Relaxed structures from a DFT study of Cl substituting for Si at the coincidence interface of B20 CoSi(001) with O-terminated α-quartz SiO2(0001)

They can include metastable forms and reference structures, such as a clean host or a free molecule. Learned potentials proposed many of the starting structures, and made any amorphous part.

A periodic cell (ClCo81O84Si115), relaxed in r2SCAN with the first 53 atoms held:
281
Lattice="8.7644 0 0 -4.3822 17.5288 0 0.4487 0.4788 22.386" pbc="T T T"
Si 4.961 2.106 0.055
Si 5.24 7.024 0.192
Co 1.742 8.999 0.379
Si 0.798 11.449 0.407
Si 0.875 2.585 0.453
Si -3.545 15.672 0.505
Si 0.904 15.664 0.513
Co 1.72 0.313 0.612
Co 6.08 4.742 0.554
Co 1.71 4.808 0.555
Si 0.775 6.864 0.585
Co 6.117 9.206 0.722
Co 1.696 13.531 0.729
Co 6.09 0.322 0.773
Co -2.66 13.545 0.801
Si -0.496 4.602 1.247
Si 8.269 0.207 1.279
Si -0.508 8.976 1.32
Si 3.877 13.313 1.329
Si 3.868 0.141 1.441
Co 3.057 2.437 1.383
Si 3.843 4.599 1.356
Co -1.408 6.84 1.446
Co 3.075 6.915 1.446
Si 3.875 9.056 1.356
Co -1.292 11.284 1.366
Si -0.504 13.457 1.439
Co 7.423 2.461 1.516
Co 2.893 11.208 1.535
Co -1.381 15.606 1.588
Co 3.031 15.618 1.562
Si 5.923 9.866 20.24
Si 1.779 1.91 20.289
Si 1.935 6.838 20.293
Si 1.665 12.05 20.29
Si -2.712 14.77 20.303
Si 1.408 17.558 20.334
Si 5.902 5.007 20.362
O 5.599 11.293 20.96
O 2.257 5.487 21.055
O 2.32 0.68 21.152
O 5.605 1.396 21.216
O 0.958 2.953 21.24
O -2.026 13.551 21.185
O 5.63 6.295 21.336
O 5.339 15.816 21.296
O 1.158 16.252 21.252
O 1.503 8 21.426
O 6.083 8.739 21.401
O 1.635 10.843 21.438
O 1.351 13.187 21.415
O 6.093 3.86 21.544
Si -2.283 12.115 22.076
Co 0.83 1.567 2.69
Co 5.189 1.592 2.743
Si 1.702 3.798 2.693
Si 6.035 3.793 2.656
Co 0.838 5.944 2.706
Co 5.184 5.955 2.68
Si 1.69 8.203 2.685
Si 6.042 8.176 2.724
Co 0.758 10.29 2.69
Co 5.2 10.344 2.784
Si -2.733 12.52 2.776
Si 1.661 12.572 2.79
Co 0.801 14.732 2.841
Co 5.149 14.715 2.784
Si -2.726 16.948 2.791
Si 1.688 16.949 2.818
Si -1.326 5.952 3.521
Si 3.063 5.977 3.537
Si -1.352 10.363 3.537
Si 3.045 1.591 3.561
Si 7.44 1.597 3.58
Co -0.413 3.725 3.604
Co 3.933 3.717 3.607
Co -0.439 8.104 3.609
Co 3.942 8.124 3.628
Si 3.049 10.363 3.58
Si -1.356 14.741 3.645
Si 3.039 14.742 3.635
Co -0.46 12.488 3.667
Co 3.914 12.488 3.685
Co -0.455 16.884 3.705
Co 3.936 16.893 3.69
Co 1.731 0.282 4.948
Co 1.745 4.635 4.872
Co 6.139 4.633 4.858
Si 0.888 6.785 4.91
Si 5.262 6.774 4.901
Co 1.742 9.042 4.872
Co 6.111 9.033 4.886
Co -2.672 13.418 4.945
Co 6.138 0.28 4.96
Si 0.862 2.401 4.964
Si 5.258 2.411 4.955
Si 0.862 11.173 4.952
Si 5.247 11.18 4.983
Co 1.734 13.408 4.963
Si -3.547 15.573 5.024
Si 0.863 15.578 5.027
Si 3.876 4.606 5.725
Co -1.363 6.84 5.742
Si -0.515 8.997 5.724
Si 3.855 0.217 5.848
Co 3 2.441 5.816
Co 7.4 2.471 5.846
Si -0.488 4.595 5.751
Co 3.02 6.849 5.771
Si 3.882 8.988 5.758
Co -1.378 11.23 5.838
Co 2.976 11.231 5.845
Si -0.518 13.37 5.797
Si 3.867 13.367 5.824
Si 8.228 0.225 5.867
Co -1.417 15.635 5.852
Co 2.991 15.631 5.887
Co 0.846 5.931 7.04
Co 5.243 5.938 7.027
Co 0.835 10.249 7.049
Co 0.759 1.53 7.112
Co 5.226 1.529 7.072
Si 1.726 8.142 7.123
Si 6.089 8.167 7.085
Co 5.178 10.293 7.103
Co 0.812 14.681 7.107
Si 1.646 3.709 7.158
Si 6.113 3.792 7.168
Si -2.732 12.545 7.189
Co 5.137 14.738 7.179
Si 1.645 12.482 7.34
Si -2.739 16.945 7.284
Si 1.7 16.948 7.314
Co 3.907 3.792 7.86
Si -1.256 6.045 7.87
Si 3.094 5.978 7.893
Co -0.407 8.129 7.922
Si 3.017 10.294 7.925
Si 2.92 14.62 7.933
Si -1.383 14.658 7.852
Si 3.163 1.627 8.008
Co -0.448 3.739 8.02
Co 3.944 8.075 8.028
Si -1.222 10.421 8.016
Co 3.904 12.481 8.016
Co -0.534 12.582 8.029
Si 7.423 1.631 8.147
Co -0.433 16.785 8.072
Co 3.849 16.945 8.249
Co 5.569 2.782 9.244
Co 1.8 4.729 9.197
Co 6.176 9.064 9.163
Co 1.934 0.348 9.309
Co 6.339 4.859 9.258
Si 5.379 6.848 9.334
Co -2.745 13.348 9.343
Si 0.922 6.859 9.409
Co 1.825 8.92 9.373
Co 0.705 11.073 9.428
Si 5.255 11.108 9.434
Co 1.596 15.736 9.446
Co 5.876 0.487 9.584
Co 1.895 13.195 9.649
Si -2.749 15.673 9.711
Co 3.941 14.88 9.803
Si 4.166 4.691 9.901
Co -0.552 14.742 9.874
Si -0.463 9.147 10.006
Co 2.963 11.041 9.994
Co 3.308 2.598 10.069
Si -0.337 4.869 10.069
Co -1.231 7.052 10.12
Co 3.078 6.677 10.231
Si 4.068 9.02 10.15
Si -0.548 17.125 10.347
Si -0.874 12.486 10.357
Si 3.245 16.952 10.489
Si 4.096 12.848 10.649
Cl 1.389 1.826 10.832
Si 5.687 1.898 11.261
Si 1.645 14.554 11.33
Si 2 5.048 11.37
Si 1.648 9.989 11.418
O 4.075 8.041 11.575
O 0.257 4.893 11.813
O -1.22 12.09 11.934
O 3.865 17.445 11.926
O 4.28 2.404 12.03
O 7.203 6.781 11.974
O -0.934 17.045 11.979
O 0.163 14.756 12.084
O 0.161 9.92 12.181
O 4.375 12.735 12.272
O 6.752 1.972 12.51
O 2.594 4.345 12.708
O 2.541 14.604 12.702
O 2.496 9.655 12.796
Si -0.627 5.915 12.894
Si -0.541 11.123 13.039
Si 7.918 0.996 13.102
Si 3.644 8.56 13.08
Si -0.436 15.938 13.055
Si 3.699 3.301 13.274
Si 3.678 13.678 13.381
O 0.382 1.909 13.621
O 0.539 6.752 13.634
O 4.884 9.263 13.79
O 7.404 4.936 13.949
O 0.547 11.991 13.858
O 4.857 4.165 13.968
O 3.065 7.359 13.993
O -1.537 10.384 14.044
O 4.75 14.663 14.035
O -1.501 15.222 14.017
O 0.632 16.708 13.971
O 2.954 2.294 14.277
O 3.037 17.677 14.376
O 3.024 12.731 14.503
Si 1.462 1.984 14.831
Si 1.668 7.01 14.754
Si 6.058 9.611 14.828
Si 6.156 4.496 14.876
Si -2.683 14.611 14.926
Si 1.61 12.209 15.06
Si 1.726 17.082 15.089
O -2.399 13.098 15.445
O 1.476 0.539 15.523
O 6.567 8.236 15.512
O 1.859 5.679 15.627
O 6.531 3.152 15.684
O 1.223 8.245 15.694
O 1.906 10.805 15.773
O 1.099 3.15 15.886
O 5.818 5.711 15.892
O 2.13 15.736 15.875
O 5.534 10.62 15.974
O 5.535 0.701 16.077
O 1.035 13.312 16.101
O -2.935 15.509 16.23
Si 6.112 7.131 16.611
Si 1.48 9.525 16.641
Si 5.901 12.061 16.61
Si 1.451 4.516 16.673
Si -3 17.031 16.747
Si 5.995 2.089 16.788
Si 1.494 14.654 16.895
O 4.75 7.619 17.335
O 0.117 9.893 17.422
O 4.562 12.562 17.355
O 0.122 4.911 17.497
O 4.73 2.716 17.552
O 0.188 15.305 17.57
O 4.375 17.197 17.551
O -1.687 17.257 17.65
O 2.715 4.381 17.659
O 7.293 6.986 17.705
O 2.673 9.227 17.674
O -1.637 11.889 17.661
O 7.211 1.815 17.807
O 2.632 14.286 17.981
Si 3.85 8.419 18.41
Si -0.609 10.911 18.438
Si 3.793 3.575 18.544
Si -0.522 5.967 18.537
Si -0.653 16.348 18.486
Si 8.177 0.777 18.586
Si 3.802 13.332 18.552
O 0.702 1.553 19.129
O 0.354 17.432 19.127
O 4.761 9.495 19.205
O 0.484 11.825 19.215
O 4.738 4.642 19.337
O 0.656 6.777 19.275
O 4.91 14.184 19.337
O 3.209 7.393 19.462
O -1.42 10.001 19.496
O 3.068 12.253 19.528
O -1.494 15.431 19.505
O 3.054 2.626 19.585
O 7.304 5.179 19.599
O 2.915 17.582 19.733

A periodic cell (Co81O84Si116), relaxed in r2SCAN with the first 53 atoms held:
281
Lattice="8.7644 0 0 -4.3822 17.5288 0 0.4487 0.4788 22.386" pbc="T T T"
Si 4.961 2.106 0.055
Si 5.24 7.024 0.192
Co 1.742 8.999 0.379
Si 0.798 11.449 0.407
Si 0.875 2.585 0.453
Si -3.545 15.672 0.505
Si 0.904 15.664 0.513
Co 1.72 0.313 0.612
Co 6.08 4.742 0.554
Co 1.71 4.808 0.555
Si 0.775 6.864 0.585
Co 6.117 9.206 0.722
Co 1.696 13.531 0.729
Co 6.09 0.322 0.773
Co -2.66 13.545 0.801
Si -0.496 4.602 1.247
Si 8.269 0.207 1.279
Si -0.508 8.976 1.32
Si 3.877 13.313 1.329
Si 3.868 0.141 1.441
Co 3.057 2.437 1.383
Si 3.843 4.599 1.356
Co -1.408 6.84 1.446
Co 3.075 6.915 1.446
Si 3.875 9.056 1.356
Co -1.292 11.284 1.366
Si -0.504 13.457 1.439
Co 7.423 2.461 1.516
Co 2.893 11.208 1.535
Co -1.381 15.606 1.588
Co 3.031 15.618 1.562
Si 5.923 9.866 20.24
Si 1.779 1.91 20.289
Si 1.935 6.838 20.293
Si 1.665 12.05 20.29
Si -2.712 14.77 20.303
Si 1.408 17.558 20.334
Si 5.902 5.007 20.362
O 5.599 11.293 20.96
O 2.257 5.487 21.055
O 2.32 0.68 21.152
O 5.605 1.396 21.216
O 0.958 2.953 21.24
O -2.026 13.551 21.185
O 5.63 6.295 21.336
O 5.339 15.816 21.296
O 1.158 16.252 21.252
O 1.503 8 21.426
O 6.083 8.739 21.401
O 1.635 10.843 21.438
O 1.351 13.187 21.415
O 6.093 3.86 21.544
Si -2.283 12.115 22.076
Co 0.83 1.565 2.695
Co 5.188 1.59 2.747
Si 1.701 3.796 2.693
Si 6.033 3.791 2.658
Co 0.836 5.942 2.71
Co 5.184 5.952 2.686
Si 1.689 8.199 2.689
Si 6.041 8.173 2.726
Co 0.759 10.286 2.692
Co 5.2 10.34 2.787
Si -2.733 12.515 2.775
Si 1.661 12.568 2.79
Co 0.803 14.728 2.841
Co 5.15 14.713 2.784
Si -2.726 16.947 2.791
Si 1.686 16.945 2.817
Si -1.33 5.948 3.525
Si 3.063 5.974 3.54
Si -1.352 10.357 3.54
Si 3.044 1.587 3.567
Si 7.435 1.594 3.582
Co -0.415 3.72 3.608
Co 3.93 3.715 3.609
Co -0.441 8.098 3.614
Co 3.941 8.118 3.632
Si 3.048 10.355 3.581
Si -1.355 14.735 3.643
Si 3.039 14.737 3.635
Co -0.459 12.482 3.669
Co 3.915 12.481 3.683
Co -0.457 16.88 3.702
Co 3.936 16.892 3.691
Co 1.737 4.634 4.874
Co 6.135 4.626 4.871
Si 0.884 6.782 4.922
Si 5.259 6.767 4.911
Co 1.742 9.032 4.881
Co 6.112 9.023 4.894
Co -2.667 13.41 4.943
Co 1.717 0.276 4.957
Co 6.128 0.269 4.957
Si 0.859 2.395 4.968
Si 5.258 2.408 4.955
Si 0.863 11.165 4.955
Si 5.25 11.171 4.985
Co 1.735 13.401 4.965
Si -3.548 15.563 5.018
Si 0.863 15.568 5.026
Si -0.495 4.593 5.749
Si 3.876 4.593 5.73
Si -0.516 8.989 5.733
Si 3.849 0.203 5.847
Co 2.997 2.423 5.826
Co -1.364 6.825 5.755
Co 3.019 6.836 5.787
Si 3.882 8.976 5.764
Co -1.374 11.225 5.843
Co 2.977 11.22 5.846
Si -0.514 13.364 5.799
Si 3.869 13.354 5.819
Si 8.219 0.224 5.863
Co 7.402 2.477 5.856
Co -1.408 15.628 5.855
Co 2.99 15.622 5.887
Co 5.237 5.918 7.04
Co 0.755 1.541 7.149
Co 5.213 1.517 7.063
Si 1.665 3.756 7.104
Co 0.828 5.91 7.068
Si 1.726 8.131 7.134
Si 6.087 8.156 7.092
Co 0.838 10.241 7.055
Co 5.181 10.283 7.103
Co 0.814 14.674 7.116
Si 6.112 3.781 7.193
Si -2.725 12.536 7.19
Co 5.141 14.718 7.168
Si -2.753 16.912 7.239
Si 1.65 12.474 7.348
Si 1.664 16.929 7.303
Co 3.884 3.771 7.872
Si -1.272 6.046 7.895
Si 3.085 5.957 7.915
Co -0.406 8.121 7.932
Si 3.022 10.286 7.925
Si 2.942 14.602 7.927
Si -1.38 14.657 7.858
Si 3.206 1.571 8.039
Co 3.944 8.056 8.037
Si -1.216 10.423 8.025
Co 3.911 12.467 8.011
Co -0.53 12.589 8.035
Si 7.348 1.6 8.12
Co -0.405 3.675 8.165
Co -0.456 16.78 8.167
Co 3.831 16.939 8.197
Co 1.79 0.345 9.23
Co 5.548 2.753 9.227
Co 6.181 9.059 9.165
Co 1.782 4.686 9.253
Co 6.346 4.842 9.289
Si 5.375 6.832 9.347
Co -2.74 13.338 9.345
Si 1.095 2.452 9.364
Si 0.922 6.868 9.43
Co 1.833 8.919 9.379
Co 0.72 11.078 9.437
Si 5.267 11.102 9.439
Co 1.636 15.728 9.388
Co 5.841 0.474 9.599
Co 1.932 13.197 9.659
Si -2.698 15.661 9.706
Co 3.965 14.899 9.805
Si 4.163 4.644 9.916
Co -0.48 14.651 9.861
Si -0.455 9.155 10.008
Co 2.979 11.036 9.992
Co 3.223 2.515 10.099
Si -0.373 4.929 10.131
Co -1.237 7.069 10.136
Si 4.076 9.014 10.149
Co 3.072 6.654 10.241
Si -0.854 12.484 10.374
Si 3.296 17.005 10.427
Si -0.694 17.576 10.383
Si 4.106 12.852 10.639
Si 5.711 1.948 11.254
Si 1.687 14.605 11.304
Si 2.013 5.047 11.407
Si 1.665 9.995 11.423
O 4.087 8.037 11.576
O 0.257 4.906 11.838
O 3.977 17.56 11.819
O 7.215 6.816 12.007
O -1.202 12.094 11.953
O 0.176 14.893 11.977
O -1.042 17.128 11.963
O 4.304 2.443 12.051
O 0.187 9.924 12.2
O 4.367 12.746 12.266
O 6.809 2.032 12.476
O 2.591 4.339 12.749
O 2.533 14.626 12.708
O 2.528 9.671 12.796
Si -0.607 5.956 12.921
Si 7.984 1.044 13.036
Si -0.443 16.027 12.991
Si 3.679 8.579 13.078
Si -0.506 11.135 13.053
Si 3.734 3.329 13.305
Si 3.692 13.708 13.37
O 0.48 1.929 13.535
O 0.589 6.776 13.627
O 4.934 9.287 13.763
O 0.594 12.012 13.847
O 0.653 16.797 13.878
O 4.89 4.212 13.972
O 7.438 4.987 13.992
O 3.109 7.391 14.014
O 4.79 14.696 13.979
O -1.455 15.259 13.98
O -1.489 10.407 14.079
O 3.012 2.314 14.318
O 3.079 17.7 14.289
O 3.057 12.78 14.519
Si 1.492 2.024 14.809
Si 1.702 7.051 14.761
Si 6.081 9.642 14.829
Si 6.178 4.541 14.898
Si -2.65 14.649 14.883
Si 1.753 17.128 15.01
Si 1.64 12.244 15.061
O -2.381 13.14 15.427
O 1.461 0.596 15.531
O 6.575 8.27 15.532
O 6.552 3.197 15.703
O 1.885 5.734 15.655
O 1.237 8.296 15.676
O 1.089 3.212 15.824
O 1.938 10.849 15.791
O 2.114 15.774 15.808
O 5.816 5.748 15.91
O 5.576 0.743 16.011
O 5.533 10.663 15.954
O 1.043 13.349 16.084
O -2.917 15.554 16.178
Si 6.111 7.167 16.627
Si 1.486 9.564 16.64
Si 5.907 12.103 16.592
Si 1.453 4.546 16.662
Si -2.997 17.06 16.734
Si 6.01 2.109 16.777
Si 1.504 14.703 16.86
O 4.744 7.655 17.335
O 4.566 12.602 17.334
O 0.109 9.929 17.399
O 4.732 2.709 17.544
O 0.12 4.933 17.485
O 0.199 15.342 17.549
O 4.376 17.2 17.542
O -1.688 17.274 17.645
O 2.71 4.364 17.65
O 7.287 7.01 17.725
O 2.655 9.246 17.694
O -1.64 11.919 17.653
O 7.214 1.816 17.802
O 2.651 14.34 17.94
Si 3.837 8.435 18.418
Si -0.62 10.931 18.429
Si 3.794 3.569 18.538
Si -0.525 5.977 18.538
Si 3.796 13.363 18.53
Si -0.657 16.359 18.48
Si 8.177 0.776 18.582
O 0.701 1.551 19.129
O 0.348 17.44 19.131
O 4.744 9.507 19.222
O 0.471 11.827 19.226
O 4.739 4.636 19.334
O 0.654 6.78 19.279
O 4.903 14.193 19.34
O 3.207 7.391 19.458
O -1.433 10.004 19.472
O 3.047 12.281 19.497
O -1.498 15.428 19.488
O 3.054 2.623 19.581
O 7.302 5.178 19.594
O 2.913 17.579 19.726

A periodic cell (ClCo81O84Si115, net moment 22.3 μB), relaxed in r2SCAN with the first 53 atoms held:
281
Lattice="8.7644 0 0 -4.3822 17.5288 0 0.4487 0.4788 22.386" pbc="T T T"
Si 4.961 2.106 0.055
Si 5.24 7.024 0.192
Co 1.742 8.999 0.379
Si 0.798 11.449 0.407
Si 0.875 2.585 0.453
Si -3.545 15.672 0.505
Si 0.904 15.664 0.513
Co 1.72 0.313 0.612
Co 6.08 4.742 0.554
Co 1.71 4.808 0.555
Si 0.775 6.864 0.585
Co 6.117 9.206 0.722
Co 1.696 13.531 0.729
Co 6.09 0.322 0.773
Co -2.66 13.545 0.801
Si -0.496 4.602 1.247
Si 8.269 0.207 1.279
Si -0.508 8.976 1.32
Si 3.877 13.313 1.329
Si 3.868 0.141 1.441
Co 3.057 2.437 1.383
Si 3.843 4.599 1.356
Co -1.408 6.84 1.446
Co 3.075 6.915 1.446
Si 3.875 9.056 1.356
Co -1.292 11.284 1.366
Si -0.504 13.457 1.439
Co 7.423 2.461 1.516
Co 2.893 11.208 1.535
Co -1.381 15.606 1.588
Co 3.031 15.618 1.562
Si 5.923 9.866 20.24
Si 1.779 1.91 20.289
Si 1.935 6.838 20.293
Si 1.665 12.05 20.29
Si -2.712 14.77 20.303
Si 1.408 17.558 20.334
Si 5.902 5.007 20.362
O 5.599 11.293 20.96
O 2.257 5.487 21.055
O 2.32 0.68 21.152
O 5.605 1.396 21.216
O 0.958 2.953 21.24
O -2.026 13.551 21.185
O 5.63 6.295 21.336
O 5.339 15.816 21.296
O 1.158 16.252 21.252
O 1.503 8 21.426
O 6.083 8.739 21.401
O 1.635 10.843 21.438
O 1.351 13.187 21.415
O 6.093 3.86 21.544
Si -2.283 12.115 22.076
Co 0.81 1.557 2.709
Si 1.703 3.798 2.699
Si 6.034 3.77 2.687
Co 0.808 5.923 2.725
Co 5.174 5.915 2.71
Si 1.691 8.177 2.698
Si 6.029 8.153 2.739
Co 0.772 10.281 2.662
Co 5.18 1.572 2.763
Co 5.177 10.342 2.783
Si -2.737 12.52 2.774
Si 1.657 12.565 2.79
Co 0.783 14.719 2.847
Co 5.144 14.707 2.8
Si -2.728 16.944 2.787
Si 1.687 16.938 2.806
Si -1.331 5.959 3.531
Si 3.046 5.969 3.55
Si -1.365 10.356 3.527
Si 3.034 1.601 3.567
Si 7.439 1.598 3.58
Co 3.937 3.716 3.627
Co -0.43 8.115 3.62
Co 3.932 8.11 3.635
Si 3.039 10.351 3.579
Si -1.368 14.738 3.647
Si 3.033 14.739 3.624
Co -0.42 3.71 3.655
Co -0.448 12.477 3.669
Co 3.903 12.489 3.708
Co -0.44 16.886 3.717
Co 3.928 16.886 3.718
Co 1.723 0.279 4.934
Co 6.139 0.302 4.938
Co 1.736 4.636 4.885
Co 6.141 4.628 4.857
Si 0.872 6.778 4.928
Si 5.247 6.774 4.923
Co 6.097 9.03 4.885
Co 1.727 9.059 4.874
Co -2.687 13.424 4.941
Si 0.872 2.405 4.998
Si 5.238 2.421 4.984
Si 0.838 11.168 4.971
Si 5.24 11.176 4.981
Co 1.734 13.415 4.954
Si -3.554 15.564 5.041
Si 0.843 15.574 5.036
Co -1.369 6.849 5.748
Si -0.532 9.004 5.742
Co 3.004 2.435 5.834
Si -0.49 4.604 5.785
Si 3.857 4.599 5.768
Co 2.999 6.846 5.784
Si 3.863 8.974 5.769
Co -1.395 11.222 5.828
Si -0.536 13.36 5.806
Si 3.868 13.379 5.841
Si 3.844 0.225 5.851
Si 8.229 0.227 5.892
Co 7.379 2.477 5.856
Co 2.945 11.252 5.862
Co -1.429 15.646 5.861
Co 2.961 15.641 5.881
Co 5.221 5.943 7.038
Co 0.761 1.529 7.137
Co 5.239 1.5 7.093
Co 0.835 5.936 7.059
Si 1.713 8.14 7.149
Si 6.071 8.169 7.096
Co 0.834 10.251 7.063
Co 5.14 10.297 7.094
Co 0.803 14.68 7.109
Si 1.663 3.708 7.207
Si 6.104 3.798 7.194
Si -2.742 12.534 7.185
Co 5.117 14.732 7.226
Si -2.753 16.935 7.317
Si 1.705 16.933 7.346
Si 1.633 12.481 7.403
Si -1.396 14.638 7.846
Co 3.918 3.775 7.925
Si 3.087 5.989 7.92
Si -1.263 6.072 7.88
Co -0.428 8.152 7.934
Si 3.178 1.609 8.029
Co -0.449 3.756 8.027
Co 3.922 8.101 8.037
Si 3.007 10.308 7.965
Si -1.24 10.416 8.019
Co 3.902 12.471 8.011
Co -0.555 12.556 8.014
Si 2.902 14.623 7.95
Co -0.428 16.787 8.076
Si 7.447 1.632 8.177
Co 3.839 16.956 8.264
Co 1.761 4.78 9.21
Co 6.288 4.902 9.232
Co 6.152 9.078 9.166
Co 1.942 0.345 9.34
Co 5.72 2.768 9.339
Si 5.343 6.888 9.343
Co -2.751 13.34 9.342
Si 0.877 6.884 9.448
Co 1.775 8.951 9.366
Co 0.708 11.131 9.487
Si 5.245 11.11 9.45
Co 1.607 15.77 9.535
Co 5.77 0.499 9.603
Co 1.931 13.256 9.692
Si -2.668 15.669 9.748
Co 4.019 14.908 9.808
Si 4.166 4.763 9.94
Co -0.534 14.706 9.867
Si -0.493 9.157 10.034
Co 2.993 11.042 10.047
Co 3.062 2.76 10.14
Si -0.386 4.872 10.082
Co -1.271 7.066 10.139
Co 3.039 6.715 10.248
Si 4.046 9.034 10.175
Si -0.97 12.424 10.367
Si -0.594 17.011 10.403
Si 3.262 17.014 10.471
Si 4.107 12.829 10.678
Cl 1.309 1.715 10.951
Si 5.627 1.923 11.364
Si 1.974 5.032 11.378
Si 1.539 14.546 11.412
Si 1.664 10.018 11.463
O 4.057 8.041 11.593
O 0.218 4.89 11.82
O 7.169 6.786 11.995
O -1.284 12.068 11.958
O -0.928 17.002 12.043
O 3.794 17.45 11.952
O 4.219 2.479 12.063
O 0.165 9.944 12.21
O 4.436 12.841 12.294
O 0.137 14.675 12.282
O 6.656 1.915 12.633
O 2.591 14.688 12.663
O 2.552 4.409 12.771
O 2.474 9.622 12.845
Si -0.655 5.917 12.905
Si 3.628 8.532 13.107
Si -0.576 11.121 13.063
Si 7.874 0.969 13.165
Si -0.46 15.921 13.158
Si 3.648 3.355 13.329
Si 3.667 13.732 13.396
O 0.511 6.754 13.648
O 0.324 1.905 13.678
O 4.865 9.232 13.826
O 0.48 12.009 13.896
O 4.82 4.19 14.028
O 7.376 4.935 13.96
O 3.053 7.321 14.008
O -1.563 10.362 14.059
O 4.694 14.699 14.138
O -1.558 15.267 14.119
O 0.604 16.716 14.057
O 2.907 2.321 14.305
O 3.047 17.617 14.431
O 2.961 12.746 14.451
Si 1.65 6.982 14.764
Si 1.429 1.968 14.867
Si 6.144 4.497 14.907
Si 6.042 9.592 14.853
Si -2.729 14.619 15.008
Si 1.581 12.2 15.064
Si 1.727 17.058 15.154
O 1.485 0.502 15.517
O 6.569 8.224 15.536
O -2.43 13.092 15.47
O 1.828 5.631 15.613
O 6.524 3.139 15.693
O 1.229 8.211 15.727
O 1.905 10.781 15.74
O 5.827 5.7 15.943
O 2.128 15.697 15.912
O 1.071 3.103 15.958
O 5.52 10.605 15.998
O 5.561 0.684 16.146
O 1.036 13.276 16.149
O -2.969 15.488 16.333
Si 6.101 7.132 16.64
Si 1.474 9.52 16.638
Si 5.878 12.049 16.631
Si 1.419 4.501 16.693
Si 5.983 2.101 16.818
Si -3.019 17.036 16.776
Si 1.476 14.63 16.933
O 4.726 7.631 17.329
O 0.107 9.911 17.405
O 4.53 12.557 17.36
O 4.692 2.735 17.532
O 0.081 4.923 17.489
O 4.339 17.248 17.538
O 0.161 15.304 17.57
O 2.677 4.4 17.693
O 2.659 9.251 17.691
O -1.661 11.89 17.684
O -1.709 17.275 17.681
O 7.264 7.005 17.755
O 7.18 1.87 17.871
O 2.602 14.279 18.036
Si 3.838 8.433 18.413
Si -0.612 10.917 18.44
Si 3.777 3.59 18.549
Si -0.531 5.975 18.549
Si -0.664 16.355 18.492
Si 8.159 0.809 18.601
Si 3.793 13.328 18.57
O 0.699 1.565 19.132
O 0.358 17.431 19.124
O 4.762 9.507 19.201
O 0.489 11.833 19.205
O 4.744 4.649 19.326
O 0.665 6.774 19.263
O 4.912 14.183 19.335
O 3.21 7.405 19.469
O -1.413 10.005 19.506
O -1.492 15.436 19.517
O 3.057 2.631 19.596
O 7.317 5.178 19.624
O 3.08 12.242 19.551
O 2.919 17.583 19.744
